Relaxed structures from a DFT study of the aqueous oxidation of the Si-Si bond of Si(AsH2)(SiH3)(OH)-SiH3 (a cluster model of silicon with arsenic) by peracetic acid; 3 further explicit waters, multistep oxidation

They can include metastable forms and fragments. Learned potentials proposed many of the starting structures.

The reactants' complex (1 As, 2 C, 19 H, 7 O and 3 Si atoms, singlet), relaxed in B3LYP-D4 in a continuum of water:
32
pbc="F F F"
O 0.594 -1.393 0.849
Si 0.444 -1.785 -0.776
Si -1.162 -3.485 -0.91
As -0.265 0.149 -1.994
Si 2.531 -2.429 -1.646
O -1.536 -0.971 2.296
O -2.236 -0.176 1.335
C -1.88 1.129 1.355
C -2.672 1.912 0.356
O -1.022 1.569 2.094
O 1.786 2.483 -0.29
O 0.135 3.99 1.336
O 2.39 0.445 1.396
H 1.288 -0.7 1.083
H -0.777 -4.693 -0.13
H -2.469 -2.991 -0.402
H -1.322 -3.873 -2.336
H -1.746 -0.204 -1.987
H -0.002 -0.514 -3.342
H 3.468 -1.273 -1.666
H 3.143 -3.512 -0.829
H 2.363 -2.922 -3.039
H -0.684 -1.187 1.795
H -3.186 2.727 0.888
H -3.399 1.288 -0.176
H -1.968 2.36 -0.361
H 1.216 3.08 0.254
H 1.17 2.046 -0.906
H -0.327 3.211 1.715
H 0.622 4.381 2.078
H 3.284 0.135 1.186
H 2.221 1.204 0.775

The products' complex (1 As, 2 C, 19 H, 7 O and 3 Si atoms, singlet), relaxed in B3LYP-D4 in a continuum of water:
32
pbc="F F F"
O -1.847 0.08 -0.331
Si -0.912 1.028 -1.303
Si -2.313 2.354 -2.637
As 0.612 -0.334 -2.526
Si 1.364 2.816 0.012
O -0.041 2.038 -0.338
O 1.603 -0.144 1.541
C 2.056 -1.181 0.867
C 3.458 -1.009 0.361
O 1.383 -2.188 0.648
O -2.108 -2.542 2.769
O -1.299 -2.461 0.069
O -0.87 -0.063 2.335
H -1.657 -0.907 -0.246
H -3.263 3.158 -1.818
H -3.103 1.501 -3.565
H -1.493 3.291 -3.451
H 0.937 0.81 -3.484
H -0.506 -0.867 -3.419
H 1.334 4.163 -0.609
H 2.523 2.065 -0.523
H 1.478 2.963 1.48
H -1.318 0.164 1.493
H 3.903 -1.983 0.124
H 4.075 -0.459 1.084
H 3.404 -0.411 -0.564
H -1.687 -3.221 3.319
H 0.632 -0.233 1.839
H -0.339 -2.381 0.272
H -1.702 -2.602 0.952
H -1.27 -0.925 2.589
H -3.033 -2.517 3.061

An intermediate (1 As, 2 C, 19 H, 7 O and 3 Si atoms, singlet), relaxed in B3LYP-D4 in a continuum of water:
32
pbc="F F F"
O -0.202 -1.174 -1.434
Si -1.414 -0.737 -0.294
Si -2.743 1.144 -0.758
As -3.173 -2.275 -1.406
Si -1.748 -1.884 1.75
O -0.125 0.181 0.666
O 0.613 1.141 -0.163
C 1.024 2.232 0.494
C 0.574 2.452 1.899
O 1.764 2.974 -0.142
O 2.264 -0.999 1.351
O 2.347 -1.044 -1.222
O 3.098 1.295 -2.004
H -0.525 -1.748 -2.146
H -3.075 1.228 -2.21
H -2.156 2.457 -0.364
H -4.036 1.005 -0.029
H -2.614 -2.162 -2.827
H -2.431 -3.586 -1.14
H -1.248 -1.231 2.993
H -1.09 -3.22 1.667
H -3.207 -2.122 1.933
H 1.339 -0.655 1.321
H 0.974 1.652 2.539
H 0.937 3.427 2.244
H -0.522 2.399 1.957
H 2.205 -1.872 1.77
H 2.444 -1.077 -0.203
H 1.33 -1.088 -1.367
H 2.664 -0.117 -1.528
H 4.054 1.439 -1.925
H 2.68 1.968 -1.42

A reactant or product on its own (1 As, 9 H, 2 O and 3 Si atoms, singlet), relaxed in B3LYP-D4 in a continuum of water:
15
pbc="F F F"
O 2.268 0.845 -0.189
Si 0.775 0.128 -0.198
Si -0.41 1.147 -1.945
As 1.012 -2.234 -0.367
O 0.021 0.445 1.233
Si -1.093 0.015 2.366
H 2.96 0.481 0.386
H -0.487 2.624 -1.774
H 0.24 0.851 -3.249
H -1.793 0.602 -1.972
H 1.263 -2.158 -1.87
H -0.492 -2.422 -0.54
H -2.438 0.471 1.942
H -0.724 0.665 3.644
H -1.102 -1.459 2.533
